Relaxed crystal structures

SrLa4H10 (R-3m), relaxed in r2SCAN:
{"group": "R-3m", "cell": {"a": 4.017, "c": 49.646}, "sites": [["Sr", "3a", 0, 0, 0], ["La", "6c", 0, 0, 0.1995], ["La", "6c", 0, 0, 0.4016], ["H", "6c", 0, 0, 0.0518], ["H", "6c", 0, 0, 0.1503], ["H", "6c", 0, 0, 0.2494], ["H", "6c", 0, 0, 0.3525], ["H", "6c", 0, 0, 0.4509]]}

Sr4H7 (P-43m), relaxed in r2SCAN:
{"group": "P-43m", "cell": {"a": 5.875}, "sites": [["Sr", "4e", 0.2441, 0.2441, 0.2441], ["H", "1a", 0, 0, 0], ["H", "3c", 0, 0.5, 0.5], ["H", "3d", 0.5, 0, 0]]}

Sr4H7 (Pm), relaxed in r2SCAN:
{"group": "Pm", "cell": {"a": 6.419, "b": 3.894, "c": 7.3, "beta": 89.1}, "sites": [["Sr", "1a", 0.24, 0, 0.11], ["Sr", "1b", 0.2564, 0.5, 0.5969], ["Sr", "1b", 0.7744, 0.5, 0.8886], ["Sr", "1a", 0.7367, 0, 0.3872], ["H", "1a", 0.356, 0, 0.4235], ["H", "1b", 0.1559, 0.5, 0.9213], ["H", "1b", 0.6429, 0.5, 0.5746], ["H", "1a", 0.86, 0, 0.0693], ["H", "1a", 0.9745, 0, 0.6712], ["H", "1b", 0.5286, 0.5, 0.1792], ["H", "1b", 0.0269, 0.5, 0.3133]]}

LaThH4 (I41/amd), relaxed in r2SCAN:
{"group": "I4_1/amd", "origin": 2, "cell": {"a": 5.574, "c": 11.061}, "sites": [["La", "4a", 0, 0.75, 0.125], ["Th", "4b", 0, 0.25, 0.375], ["H", "16f", 0.2639, 0, 0]]}

SrRh2H7 (Cmmm), relaxed in r2SCAN:
{"group": "Cmmm", "cell": {"a": 5.328, "b": 9.214, "c": 3.593}, "sites": [["Sr", "2a", 0, 0, 0], ["Rh", "4j", 0, 0.3142, 0.5], ["H", "2c", 0.5, 0, 0.5], ["H", "4i", 0, 0.3185, 0], ["H", "8q", 0.1843, 0.154, 0.5]]}

SrRh2H7 (I4/mmm), relaxed in r2SCAN:
{"group": "I4/mmm", "cell": {"a": 3.553, "c": 16.061}, "sites": [["Sr", "2b", 0, 0, 0.5], ["Rh", "4e", 0, 0, 0.1175], ["H", "2a", 0, 0, 0], ["H", "8g", 0, 0.5, 0.1265], ["H", "4e", 0, 0, 0.2133]]}

LaThH4 (P4/mmm), relaxed in r2SCAN:
{"group": "P4/mmm", "cell": {"a": 3.913, "c": 5.618}, "sites": [["La", "1a", 0, 0, 0], ["Th", "1d", 0.5, 0.5, 0.5], ["H", "4i", 0, 0.5, 0.2646]]}
